Relaxed point defects in TiS2 (P-3m1)

Each is one defect in a periodic cell, named by the atoms that it adds and removes. Nearby atoms may have rearranged, and its site needn't be the most stable one. Unless it was free, the lattice is the bulk crystal's, which may come from another functional.

In in place of one Ti atom (InS36Ti17, charge -1), relaxed in r2SCAN+rVV10:
54
Lattice="10.2331 0 0 5.1165 8.8621 0 0 0 11.4807" pbc="T T T"
In 0.002 0 0.001
Ti 3.424 0.019 0.003
Ti 5.139 2.947 0.022
Ti 8.535 2.961 0.008
Ti 11.941 2.968 0.003
S 3.414 1.969 1.423
S 6.828 1.973 1.422
S 5.119 4.934 1.415
S 8.542 4.935 1.395
S 11.938 4.93 1.395
S 10.239 7.863 1.392
S 10.235 2.112 1.472
S 6.946 7.816 1.464
S 13.524 7.814 1.464
S 1.704 0.983 4.336
S 5.115 0.98 4.33
S 8.525 0.984 4.335
S 3.406 3.939 4.33
S 6.824 3.939 4.33
S 10.231 3.942 4.341
S 5.114 6.89 4.336
S 8.531 6.889 4.341
S 11.933 6.889 4.342
Ti 6.823 0.003 5.74
Ti 10.232 0 5.74
Ti 5.114 2.951 5.732
Ti 8.528 2.956 5.739
Ti 11.937 2.954 5.741
Ti 3.411 5.909 5.74
Ti 6.82 5.907 5.742
Ti 10.234 5.911 5.748
Ti 8.525 8.859 5.74
S 3.414 1.973 7.138
S 6.816 1.973 7.139
S 10.233 1.972 7.144
S 5.116 4.92 7.139
S 11.94 4.923 7.15
S 6.821 7.878 7.145
S 13.643 7.879 7.145
S 8.523 4.923 7.15
S 10.232 7.883 7.15
S 1.83 1.048 10.019
S 8.41 1.046 10.016
S 5.123 6.75 10.008
S 5.118 1.001 10.089
S 3.421 3.932 10.084
S 6.818 3.927 10.087
S 10.238 3.929 10.066
S 8.531 6.89 10.06
S 11.943 6.893 10.057
Ti 3.437 5.885 11.473
Ti 6.846 5.911 11.474
Ti 10.247 5.916 11.461
Ti 11.949 8.845 11.479

In in place of one Ti atom (InS36Ti17, charge +1), relaxed in r2SCAN+rVV10:
54
Lattice="10.2331 0 0 5.1165 8.8621 0 0 0 11.4807" pbc="T T T"
Ti 6.815 0.097 0.01
Ti 8.452 3.026 0.049
Ti 10.33 5.866 0.018
Ti 5.183 2.913 0.074
Ti 6.885 5.938 0.055
Ti 8.59 8.779 0.1
S 3.323 1.952 1.439
S 12.024 4.866 1.364
S 5.064 5.008 1.41
S 6.891 7.831 1.392
S 10.339 7.863 1.439
S 6.698 2.046 1.515
S 8.594 4.899 1.457
S 13.928 8.609 1.514
S 9.807 1.618 1.556
S 5.107 0.966 4.337
S 3.388 3.941 4.323
S 6.828 3.941 4.343
S 10.209 3.931 4.349
S 8.518 6.892 4.34
S 11.928 6.904 4.344
S 1.676 0.979 4.35
S 8.5 0.996 4.422
S 5.103 6.903 4.351
Ti 5.108 2.931 5.705
Ti 11.932 2.954 5.739
Ti 6.793 5.916 5.744
Ti 10.23 5.911 5.743
Ti 13.637 5.9 5.738
Ti 8.5 8.846 5.74
Ti 10.2 0.019 5.779
Ti 8.51 2.987 5.803
Ti 11.917 8.859 5.792
S 3.409 1.978 7.123
S 5.1 4.91 7.123
S 6.776 1.987 7.157
S 10.234 1.981 7.181
S 8.515 4.941 7.174
S 11.928 4.925 7.153
S 6.821 7.873 7.16
S 10.208 7.871 7.172
S 13.625 7.868 7.177
S 2.015 1.062 9.914
S 8.303 1.137 9.93
S 5.185 6.556 9.875
S 3.418 3.858 9.977
S 5.139 1.025 10.113
S 6.792 3.904 10.121
S 8.592 6.864 10.11
S 10.224 3.863 10.153
S 12.038 6.941 10.162
In 5.15 8.805 10.807
Ti 3.485 5.683 11.306
Ti 1.833 2.894 11.386

In in place of one Ti atom (InS36Ti17, atomic moments summing to 0.7 μB), relaxed in r2SCAN+rVV10:
54
Lattice="10.2331 0 0 5.1165 8.8621 0 0 0 11.4807" pbc="T T T"
In 0.002 0 0.001
Ti 3.426 0.013 0.003
Ti 5.134 2.936 0.038
Ti 8.536 2.976 0.018
Ti 11.939 2.98 0.015
S 3.408 1.965 1.432
S 6.832 1.966 1.433
S 5.119 4.929 1.415
S 8.539 4.949 1.402
S 11.936 4.946 1.401
S 10.237 7.852 1.396
S 10.237 2.128 1.481
S 6.946 7.81 1.462
S 13.521 7.803 1.462
S 1.706 0.983 4.336
S 5.115 0.979 4.329
S 8.528 0.984 4.333
S 3.407 3.939 4.328
S 6.825 3.939 4.329
S 10.233 3.944 4.341
S 5.116 6.89 4.336
S 8.531 6.89 4.344
S 11.933 6.887 4.342
Ti 0 0 5.74
Ti 6.824 0.001 5.739
Ti 5.115 2.95 5.73
Ti 1.705 2.955 5.74
Ti 8.529 2.957 5.738
Ti 3.411 5.907 5.74
Ti 6.821 5.905 5.743
Ti 8.525 8.861 5.742
Ti 10.235 5.912 5.75
S 3.415 1.975 7.138
S 6.817 1.972 7.137
S 10.232 1.972 7.144
S 5.115 4.918 7.14
S 6.82 7.878 7.147
S 13.642 7.879 7.144
S 8.524 4.923 7.151
S 11.941 4.923 7.152
S 10.233 7.883 7.152
S 1.834 1.058 10.021
S 8.411 1.054 10.018
S 5.122 6.735 10
S 8.527 6.897 10.05
S 11.95 6.899 10.046
S 5.122 1.011 10.085
S 3.424 3.916 10.078
S 6.823 3.915 10.081
S 10.239 3.934 10.065
Ti 10.243 5.928 11.443
Ti 3.431 5.877 11.46
Ti 6.837 5.895 11.466
Ti 11.943 8.851 11.478

Al in place of one Ti atom (AlS36Ti17, charge -1), relaxed in r2SCAN+rVV10:
54
Lattice="10.2331 0 0 5.1165 8.8621 0 0 0 11.4807" pbc="T T T"
Al 0.001 0.002 0.005
Ti 3.384 0.009 0.006
Ti 8.546 2.947 0.009
Ti 11.931 2.949 0
Ti 10.248 5.924 0.008
S 3.42 1.973 1.411
S 6.818 1.976 1.407
S 10.234 1.96 1.389
S 5.116 4.926 1.402
S 8.526 4.926 1.403
S 11.948 4.924 1.402
S 6.809 7.888 1.387
S 10.241 7.878 1.394
S 13.659 7.889 1.386
S 1.707 0.983 4.336
S 5.117 0.985 4.332
S 8.526 0.982 4.336
S 3.411 3.938 4.336
S 6.822 3.939 4.335
S 10.233 3.937 4.334
S 5.116 6.891 4.336
S 8.528 6.892 4.334
S 11.939 6.891 4.335
Ti 0.001 0 5.74
Ti 3.412 -0.001 5.74
Ti 6.822 0 5.741
Ti 1.706 2.953 5.74
Ti 5.117 2.953 5.741
Ti 8.528 2.953 5.739
Ti 3.414 5.91 5.74
Ti 6.823 5.91 5.742
Ti 10.234 5.909 5.74
S 3.412 1.971 7.146
S 6.823 1.971 7.146
S 10.235 1.972 7.143
S 5.118 4.925 7.148
S 8.527 4.924 7.146
S 11.94 4.924 7.144
S 6.824 7.88 7.145
S 10.233 7.878 7.148
S 13.644 7.88 7.145
S 1.694 0.974 10.097
S 5.116 0.985 10.086
S 8.547 0.976 10.094
S 3.406 3.941 10.075
S 6.83 3.934 10.079
S 10.235 3.938 10.077
S 5.119 6.904 10.092
S 8.538 6.887 10.072
S 11.931 6.891 10.069
Ti 5.131 2.937 11.475
Ti 3.442 5.907 11.473
Ti 6.829 5.923 11.472
Ti 11.987 8.852 11.474

Al in place of one Ti atom (AlS36Ti17, charge +1), loosely relaxed in r2SCAN+rVV10:
54
Lattice="10.2331 0 0 5.1165 8.8621 0 0 0 11.4807" pbc="T T T"
Ti 1.906 3.243 0.043
Al 4.919 8.507 0.02
Ti 5.169 2.908 0.079
Ti 6.842 5.92 0.099
Ti 8.6 8.809 0.197
S 10.503 1.764 0.929
S 6.94 1.996 1.355
S 8.586 4.821 1.351
S 5.117 4.942 1.425
S 11.895 4.997 1.449
S 13.538 7.813 1.446
S 3.487 2.064 1.474
S 6.784 7.804 1.462
S 10.233 7.873 1.461
S 1.705 0.987 4.329
S 5.12 0.99 4.333
S 8.54 0.99 4.323
S 3.414 3.939 4.342
S 6.824 3.943 4.339
S 10.234 3.93 4.323
S 5.12 6.892 4.344
S 8.526 6.892 4.336
S 11.941 6.89 4.338
Ti 0.007 0.007 5.741
Ti 6.832 0.005 5.734
Ti 1.707 2.954 5.742
Ti 5.115 2.951 5.745
Ti 8.527 2.961 5.746
Ti 3.416 5.912 5.746
Ti 6.822 5.912 5.746
Ti 10.238 5.91 5.741
Ti 8.534 8.858 5.736
S 6.823 1.968 7.146
S 5.118 4.926 7.148
S 8.533 4.928 7.149
S 11.94 4.926 7.145
S 10.236 7.88 7.142
S 13.643 7.886 7.142
S 3.405 1.969 7.158
S 10.24 1.973 7.153
S 6.826 7.893 7.16
S 8.499 0.906 10.04
S 3.469 3.943 10.039
S 6.811 3.95 10.015
S 10.279 4.043 10.003
S 5.121 6.798 10.036
S 11.943 6.908 10.041
S 5.007 0.977 10.128
S 8.47 7.003 10.117
S 1.374 1.123 10.573
Ti 8.475 3.013 11.253
Ti 6.847 0.008 11.391
Ti 10.213 5.913 11.389
Ti 3.461 5.94 11.463

Al in place of one Ti atom (AlS36Ti17, atomic moments summing to 0.8 μB), loosely relaxed in r2SCAN+rVV10:
54
Lattice="10.2331 0 0 5.1165 8.8621 0 0 0 11.4807" pbc="T T T"
Ti 1.669 2.836 0.05
Ti 5.111 2.854 0.029
Ti 6.819 5.926 0.042
Ti 10.316 5.918 0.076
Ti 8.508 8.737 0.127
S 6.766 2.029 1.414
S 8.553 4.877 1.423
S 11.971 4.876 1.428
S 5.054 4.958 1.397
S 6.93 7.775 1.446
S 10.36 7.889 1.433
S 14.228 8.711 1.373
S 9.982 1.826 1.466
S 3.39 1.929 1.454
S 1.685 0.981 4.349
S 5.11 0.979 4.34
S 3.397 3.942 4.335
S 6.822 3.94 4.341
S 10.217 3.937 4.348
S 8.523 6.894 4.345
S 11.938 6.9 4.342
S 8.511 0.991 4.388
S 5.109 6.895 4.35
Ti 5.098 2.936 5.726
Ti 11.928 2.951 5.741
Ti 10.231 5.911 5.743
Ti 13.638 5.9 5.75
Ti 8.507 8.845 5.746
Ti 6.807 0.001 5.767
Ti 10.202 0.02 5.775
Ti 8.499 2.986 5.783
Ti 6.787 5.916 5.753
S 3.406 1.972 7.141
S 5.104 4.921 7.148
S 6.792 1.983 7.157
S 10.235 1.977 7.164
S 8.522 4.932 7.167
S 11.933 4.928 7.155
S 6.822 7.873 7.16
S 10.222 7.876 7.165
S 13.628 7.876 7.163
S 8.458 1.06 9.924
S 3.364 3.78 10.016
S 5.106 6.732 10.013
S 1.77 0.927 10.062
S 5.153 0.981 10.096
S 6.788 3.949 10.07
S 10.242 3.937 10.09
S 8.592 6.882 10.123
S 12.031 6.916 10.181
Al 5.071 8.783 10.859
Ti 3.402 5.585 11.326
Ti 6.88 0.13 11.439
Ti 8.494 3.083 11.395

One S vacancy (S47Ti24, net moment 1 μB), relaxed in r2SCAN+rVV10:
71
Lattice="0 0 11.4807 10.2331 5.9081 0 -10.2331 5.9081 0" pbc="T T T"
Ti 0 5.845 0.034
Ti -6.876 5.939 0.034
Ti 6.876 5.939 0.034
Ti -3.498 5.974 0.033
Ti 3.498 5.974 0.033
Ti -1.719 8.754 0.033
Ti 1.719 8.754 0.033
Ti -5.016 8.905 0.033
Ti 5.016 8.905 0.033
S -3.367 2.029 1.389
S 3.367 2.029 1.389
S -1.735 4.855 1.389
S 1.735 4.855 1.389
S -5.168 4.953 1.446
S 5.168 4.953 1.446
S 0 7.818 1.446
S -1.631 10.84 1.389
S 1.631 10.84 1.389
S -3.411 7.877 1.479
S 3.411 7.877 1.479
S -1.7 0.988 4.329
S 1.7 0.988 4.329
S -3.413 3.94 4.338
S 0 3.933 4.329
S 3.413 3.94 4.338
S -5.118 6.896 4.335
S -1.707 6.89 4.335
S 1.707 6.89 4.335
S 5.118 6.896 4.335
S -3.407 9.847 4.335
S 0 9.845 4.338
S 3.407 9.847 4.335
Ti -5.119 2.957 5.742
Ti -1.708 2.955 5.746
Ti 1.708 2.955 5.746
Ti 5.119 2.957 5.742
Ti -6.828 5.912 5.732
Ti -3.415 5.908 5.742
Ti 0 5.901 5.732
Ti 3.415 5.908 5.742
Ti 6.828 5.912 5.732
Ti -1.704 8.858 5.742
Ti 1.704 8.858 5.742
Ti 0 11.814 5.746
S -3.409 1.967 7.147
S 0 1.969 7.148
S 3.409 1.967 7.147
S -8.527 4.926 7.147
S -5.123 4.927 7.144
S -1.703 4.923 7.147
S 1.703 4.923 7.147
S 5.123 4.927 7.144
S 8.527 4.926 7.147
S -3.411 7.877 7.149
S 0 7.871 7.144
S 3.411 7.877 7.149
S -3.526 4.005 9.987
S 3.526 4.005 9.987
S 0 9.714 9.987
S -1.642 1.021 10.148
S 1.642 1.021 10.148
S 0 3.866 10.148
S -5.129 6.905 10.093
S -1.71 6.876 10.093
S 1.71 6.876 10.093
S 5.129 6.905 10.093
S -3.395 9.851 10.093
S 3.395 9.851 10.093
Ti -1.971 3.107 11.305
Ti 1.971 3.107 11.305
Ti 0 11.51 11.305

One interstitial H atom (HS36Ti18, charge +1), loosely relaxed in r2SCAN+rVV10:
55
Lattice="10.2331 0 0 5.1165 8.8621 0 0 0 11.4807" pbc="T T T"
Ti 6.855 5.939 0.014
Ti 13.602 5.945 0.018
Ti 5.11 3.004 0.061
S 10.227 2.06 1.321
S 3.391 2.02 1.391
S 6.832 2.017 1.395
S 5.115 4.962 1.41
S 8.535 4.966 1.378
S 11.92 4.964 1.378
S 6.811 7.911 1.399
S 10.227 7.914 1.388
S 13.648 7.905 1.402
H 10.231 2.483 2.629
S 1.714 0.961 4.335
S 5.12 0.968 4.333
S 8.529 0.962 4.335
S 3.415 3.917 4.336
S 6.826 3.917 4.336
S 10.238 3.916 4.345
S 5.122 6.871 4.333
S 8.531 6.874 4.331
S 11.941 6.876 4.331
Ti 5.122 2.929 5.735
Ti 3.415 5.878 5.738
Ti 6.826 5.881 5.738
Ti 10.23 5.923 5.746
Ti 5.119 8.826 5.746
Ti 8.522 8.849 5.737
Ti 11.944 8.839 5.736
Ti 1.711 2.931 5.758
Ti 8.524 2.926 5.756
S 10.237 1.95 7.15
S 5.12 4.907 7.145
S 8.534 4.908 7.144
S 11.941 4.906 7.143
S 6.825 7.861 7.148
S 10.237 7.862 7.148
S 13.649 7.861 7.146
S 3.418 1.947 7.153
S 6.826 1.949 7.152
S 3.449 3.998 10.045
S 6.776 4.001 10.042
S 10.226 3.976 10.031
S 5.109 6.912 10.045
S 8.515 6.939 10.049
S 1.674 1.029 10.092
S 5.115 1.025 10.071
S 8.547 1.033 10.095
S 11.945 6.938 10.05
Ti 1.772 3.055 11.369
Ti 8.45 3.056 11.375
Ti 10.232 5.988 11.415
Ti 5.116 8.735 11.429
Ti 3.418 0.059 11.466
Ti 6.809 0.064 11.469

One interstitial H atom (HS36Ti18, charge -1, atomic moments summing to 1.6 μB), loosely relaxed in r2SCAN+rVV10:
55
Lattice="10.2331 0 0 5.1165 8.8621 0 0 0 11.4807" pbc="T T T"
Ti 5.099 2.933 0.019
Ti 6.833 5.869 0.009
Ti 13.613 5.881 0.008
S 3.399 1.957 1.397
S 6.811 1.957 1.41
S 5.11 4.899 1.411
S 8.531 4.909 1.411
S 11.941 4.92 1.395
S 6.804 7.858 1.392
S 10.229 7.859 1.403
S 13.666 7.865 1.388
S 10.248 2.137 1.534
H 10.462 0.839 1.919
S 5.125 0.97 4.335
S 8.537 0.972 4.343
S 3.419 3.923 4.339
S 6.835 3.924 4.339
S 5.127 6.88 4.342
S 8.539 6.881 4.342
S 11.947 6.879 4.34
S 1.72 0.974 4.352
S 10.246 3.936 4.358
Ti 5.126 2.937 5.742
Ti 8.538 2.945 5.75
Ti 3.419 5.895 5.742
Ti 6.834 5.891 5.743
Ti 11.945 8.852 5.743
Ti 1.713 2.954 5.754
Ti 10.239 5.911 5.75
Ti 5.126 8.845 5.751
Ti 8.538 8.852 5.75
S 5.12 4.912 7.145
S 3.418 1.962 7.154
S 6.826 1.96 7.152
S 10.238 1.962 7.154
S 8.529 4.918 7.158
S 11.943 4.921 7.159
S 6.828 7.868 7.155
S 10.24 7.873 7.161
S 13.646 7.869 7.151
S 3.429 3.921 10.045
S 6.788 3.904 10.049
S 5.104 6.828 10.005
S 5.107 0.95 10.068
S 1.693 0.97 10.075
S 8.521 0.968 10.071
S 10.223 3.899 10.077
S 8.519 6.863 10.06
S 11.927 6.864 10.067
Ti 5.099 8.688 11.344
Ti 1.759 2.97 11.417
Ti 8.439 2.979 11.442
Ti 10.222 5.893 11.46
Ti 8.519 8.83 11.47
Ti 11.921 8.852 11.472

One interstitial H atom (HS36Ti18, atomic moments summing to 0.8 μB), loosely relaxed in r2SCAN+rVV10:
55
Lattice="10.2331 0 0 5.1165 8.8621 0 0 0 11.4807" pbc="T T T"
Ti 5.088 2.932 0.03
Ti 6.841 5.865 0.014
Ti 13.605 5.878 0.012
S 3.399 1.95 1.406
S 6.816 1.947 1.403
S 5.112 4.899 1.406
S 8.522 4.895 1.388
S 11.935 4.922 1.397
S 6.79 7.864 1.369
S 10.218 7.856 1.392
S 13.667 7.866 1.37
S 10.258 2.139 1.525
H 10.435 0.837 1.94
S 5.124 0.972 4.346
S 3.415 3.927 4.347
S 6.83 3.927 4.345
S 5.124 6.883 4.345
S 8.537 6.883 4.346
S 11.945 6.883 4.344
S 1.719 0.973 4.358
S 8.534 0.974 4.35
S 10.24 3.936 4.361
Ti 3.413 5.896 5.747
Ti 6.827 5.893 5.748
Ti 5.121 2.938 5.75
Ti 8.534 2.949 5.757
Ti 1.706 2.955 5.76
Ti 10.234 5.911 5.757
Ti 5.121 8.848 5.758
Ti 8.533 8.852 5.76
Ti 11.943 8.853 5.751
S 3.418 1.963 7.162
S 6.828 1.962 7.161
S 10.238 1.964 7.162
S 5.123 4.916 7.154
S 8.531 4.92 7.164
S 11.946 4.921 7.164
S 6.827 7.869 7.161
S 10.24 7.872 7.167
S 13.647 7.87 7.16
S 3.448 3.921 10.046
S 6.804 3.918 10.049
S 5.125 6.827 10.004
S 1.7 0.974 10.061
S 5.119 0.953 10.061
S 8.529 0.969 10.069
S 10.234 3.893 10.075
S 8.528 6.856 10.054
S 11.94 6.861 10.052
Ti 5.098 8.693 11.321
Ti 8.44 2.949 11.416
Ti 1.767 2.97 11.42
Ti 10.237 5.895 11.44
Ti 8.521 8.84 11.441
Ti 11.905 8.847 11.474

One interstitial Ag atom (AgS36Ti18, charge +1), loosely relaxed in r2SCAN+rVV10:
55
Lattice="10.2331 0 0 5.1165 8.8621 0 0 0 11.4807" pbc="T T T"
S 10.234 2.017 1.282
S 8.529 4.924 1.342
S 11.942 4.923 1.342
S 6.871 7.856 1.281
S 10.235 7.888 1.34
S 13.6 7.859 1.28
S 3.407 1.969 1.354
S 6.83 1.968 1.355
S 5.118 4.939 1.352
Ag 0.007 0.002 2.863
S 5.12 0.978 4.394
S 3.413 3.941 4.392
S 6.828 3.94 4.391
S 10.237 3.928 4.38
S 5.122 6.848 4.449
S 8.523 6.898 4.378
S 11.948 6.898 4.379
S 1.753 1.009 4.454
S 8.49 1.007 4.453
Ti 10.226 5.914 5.744
Ti 5.116 2.945 5.811
Ti 8.519 2.994 5.818
Ti 11.943 2.996 5.82
Ti 6.844 5.888 5.818
Ti 13.625 5.88 5.825
Ti 11.909 8.84 5.82
Ti 8.555 8.854 5.821
Ti 10.233 0.012 5.933
S 3.421 1.972 7.208
S 6.822 1.974 7.205
S 10.238 1.995 7.228
S 5.121 4.922 7.208
S 8.549 4.938 7.211
S 11.926 4.935 7.212
S 6.84 7.87 7.229
S 10.238 7.855 7.212
S 13.635 7.869 7.229
S 1.719 0.997 9.986
S 5.118 1.009 10.001
S 8.515 0.996 9.985
S 3.428 3.93 10.003
S 6.808 3.927 10.003
S 10.234 3.946 10.007
S 5.118 6.873 9.989
S 8.533 6.894 10.009
S 11.935 6.894 10.005
Ti 10.228 0.01 11.282
Ti 3.442 0.014 11.393
Ti 6.791 0.008 11.395
Ti 1.734 2.983 11.391
Ti 8.5 2.984 11.399
Ti 3.411 5.875 11.395
Ti 6.825 5.876 11.397
Ti 10.239 5.911 11.405
Ti 5.123 2.947 11.468

One interstitial Cu atom (CuS36Ti18, charge +1), relaxed in r2SCAN+rVV10:
55
Lattice="10.2331 0 0 5.1165 8.8621 0 0 0 11.4807" pbc="T T T"
Ti 5.127 2.943 0.012
Ti 8.505 2.966 0
S 3.418 1.968 1.414
S 6.825 1.967 1.415
S 10.236 1.954 1.403
S 5.121 4.923 1.413
S 8.53 4.919 1.41
S 11.945 4.917 1.41
S 6.827 7.878 1.4
S 10.238 7.881 1.409
S 13.649 7.879 1.4
Cu 10.226 0.007 2.869
S 1.706 0.988 4.333
S 5.117 0.985 4.325
S 8.533 0.987 4.332
S 3.412 3.947 4.325
S 6.826 3.944 4.324
S 10.237 3.942 4.319
S 5.12 6.91 4.329
S 8.529 6.901 4.317
S 11.941 6.898 4.319
Ti 3.418 0.001 5.74
Ti 5.116 2.953 5.741
Ti 8.523 2.985 5.737
Ti 11.937 2.99 5.739
Ti 6.838 5.908 5.731
Ti 10.223 5.916 5.717
Ti 13.63 5.899 5.741
Ti 11.914 8.843 5.738
Ti 10.228 0.02 5.845
S 3.411 1.975 7.134
S 6.83 1.974 7.128
S 5.122 4.938 7.129
S 8.534 4.937 7.141
S 11.937 4.932 7.142
S 10.235 7.877 7.144
S 10.235 1.999 7.158
S 6.835 7.877 7.157
S 13.635 7.876 7.157
S 1.721 0.991 10.057
S 5.122 0.987 10.069
S 8.519 0.991 10.056
S 3.419 3.931 10.073
S 6.823 3.929 10.072
S 10.236 3.93 10.087
S 5.121 6.868 10.059
S 8.528 6.891 10.086
S 11.947 6.891 10.083
Ti 10.231 0.004 11.371
Ti 3.432 0.009 11.475
Ti 6.807 0 11.475
Ti 1.732 2.965 11.475
Ti 3.421 5.881 11.477
Ti 6.82 5.887 11.477
Ti 10.238 5.902 11.477

One interstitial Mg atom (MgS36Ti18, charge +2), relaxed in r2SCAN+rVV10:
55
Lattice="10.2331 0 0 5.1165 8.8621 0 0 0 11.4807" pbc="T T T"
Ti 5.112 2.984 0.004
S 10.225 1.986 1.309
S 8.518 4.948 1.345
S 11.934 4.947 1.347
S 6.812 7.911 1.298
S 10.228 7.918 1.344
S 13.642 7.913 1.303
S 3.393 1.994 1.364
S 6.828 1.998 1.362
S 5.112 4.965 1.36
Mg 10.235 0.018 2.863
S 1.704 0.993 4.425
S 5.127 0.985 4.375
S 8.551 0.991 4.431
S 6.839 3.949 4.381
S 10.242 3.941 4.366
S 3.417 3.951 4.377
S 5.13 6.909 4.417
S 8.521 6.909 4.363
S 11.965 6.911 4.362
Ti 10.241 5.9 5.719
Ti 5.126 2.96 5.785
Ti 8.509 3.012 5.814
Ti 11.966 3.006 5.807
Ti 6.841 5.912 5.807
Ti 13.637 5.901 5.801
Ti 11.911 8.845 5.798
Ti 8.572 8.85 5.793
Ti 10.235 0.04 6.01
S 3.42 1.984 7.183
S 6.832 1.986 7.186
S 10.247 2.017 7.241
S 5.124 4.939 7.187
S 8.559 4.949 7.194
S 11.931 4.948 7.19
S 6.865 7.868 7.233
S 10.244 7.878 7.19
S 13.622 7.868 7.234
S 1.732 1.034 9.968
S 5.11 1.024 10.017
S 8.49 1.033 9.968
S 3.421 3.957 10.018
S 6.797 3.954 10.016
S 10.229 3.966 10.023
S 5.109 6.884 9.974
S 8.516 6.921 10.022
S 11.938 6.923 10.024
Ti 10.232 0.039 11.198
Ti 3.445 0.039 11.406
Ti 6.781 0.033 11.409
Ti 1.733 3.002 11.407
Ti 8.492 2.996 11.403
Ti 6.827 5.903 11.398
Ti 10.228 5.921 11.42
Ti 13.637 5.905 11.403

One interstitial Al atom (AlS72Ti36, charge +3), relaxed in r2SCAN+rVV10:
109
Lattice="10.2331 -5.9081 -5.7404 0 11.8161 -5.7404 10.2331 5.9081 5.7404" pbc="T T T"
Al 10.233 5.909 -8.61
S 8.524 0.987 -7.151
S 11.944 0.987 -7.15
S 6.821 3.939 -7.16
S 13.646 3.939 -7.159
S 5.117 6.891 -7.151
S 15.351 6.891 -7.151
S 10.233 9.856 -7.157
S 10.233 -1.986 -7.117
S 10.233 3.998 -7.135
S 8.58 6.869 -7.14
S 11.888 6.869 -7.14
S 3.397 9.857 -7.117
S 6.826 9.852 -7.149
S 13.641 9.853 -7.15
S 17.07 9.857 -7.118
Ti 10.234 0.001 -5.74
Ti 8.474 2.918 -5.736
Ti 11.993 2.918 -5.735
Ti 6.764 5.88 -5.736
Ti 13.703 5.88 -5.735
Ti 5.117 8.862 -5.74
Ti 8.523 8.932 -5.736
Ti 11.944 8.932 -5.736
Ti 15.35 8.863 -5.74
Ti 10.233 5.913 -5.488
S 10.233 1.987 -4.362
S 6.837 7.868 -4.362
S 13.63 7.868 -4.362
S 10.233 -3.997 -4.345
S 8.524 -0.986 -4.33
S 11.943 -0.986 -4.329
S 6.809 1.967 -4.335
S 13.658 1.967 -4.336
S 5.107 4.914 -4.335
S 8.489 4.903 -4.298
S 11.978 4.904 -4.298
S 15.36 4.914 -4.335
S 3.408 7.872 -4.33
S 10.234 7.921 -4.294
S 17.059 7.872 -4.331
S 5.117 10.835 -4.328
S 8.532 10.845 -4.332
S 11.935 10.845 -4.332
S 15.349 10.835 -4.329
S 1.655 10.856 -4.339
S 18.812 10.856 -4.34
S 1.745 1.006 -1.442
S 5.127 0.995 -1.404
S 8.525 0.996 -1.416
S 11.942 0.997 -1.416
S 15.339 0.995 -1.404
S 18.722 1.006 -1.442
S 3.425 3.942 -1.405
S 6.821 3.94 -1.405
S 10.233 3.943 -1.41
S 13.645 3.94 -1.405
S 17.042 3.942 -1.404
S 5.122 6.888 -1.416
S 8.53 6.892 -1.412
S 11.937 6.892 -1.413
S 15.344 6.888 -1.417
S 6.831 9.847 -1.42
S 10.233 9.847 -1.408
S 13.636 9.847 -1.419
S 8.532 12.789 -1.408
S 11.935 12.789 -1.407
S 10.233 15.714 -1.444
Ti 3.47 0.029 -0.003
Ti 6.831 0.018 0.002
Ti 10.234 0.035 -0.022
Ti 13.636 0.018 0.002
Ti 16.996 0.029 -0.004
Ti 1.761 2.991 -0.004
Ti 5.144 2.971 0.027
Ti 8.536 2.97 0.003
Ti 11.931 2.971 0.002
Ti 15.322 2.971 0.027
Ti 18.706 2.992 -0.004
Ti 3.427 5.908 0
Ti 6.839 5.909 0.001
Ti 10.233 5.909 0
Ti 13.628 5.909 0
Ti 17.04 5.91 0.001
Ti 5.145 8.847 -0.026
Ti 8.536 8.847 -0.002
Ti 11.931 8.847 -0.002
Ti 15.323 8.847 -0.026
Ti 6.831 11.8 -0.002
Ti 10.233 11.782 0.022
Ti 13.636 11.8 -0.001
Ti 8.524 14.703 -0.004
Ti 11.943 14.703 -0.004
S 3.413 1.97 1.42
S 6.83 1.971 1.42
S 10.234 1.97 1.408
S 13.636 1.971 1.42
S 17.054 1.97 1.419
S 5.123 4.929 1.418
S 8.531 4.926 1.413
S 11.937 4.926 1.413
S 15.345 4.93 1.417
S 6.821 7.878 1.406
S 10.233 7.874 1.411
S 13.646 7.878 1.405
S 8.525 10.821 1.417
S 11.942 10.821 1.417
S 10.233 13.778 1.417
Ti 10.233 5.908 5.49
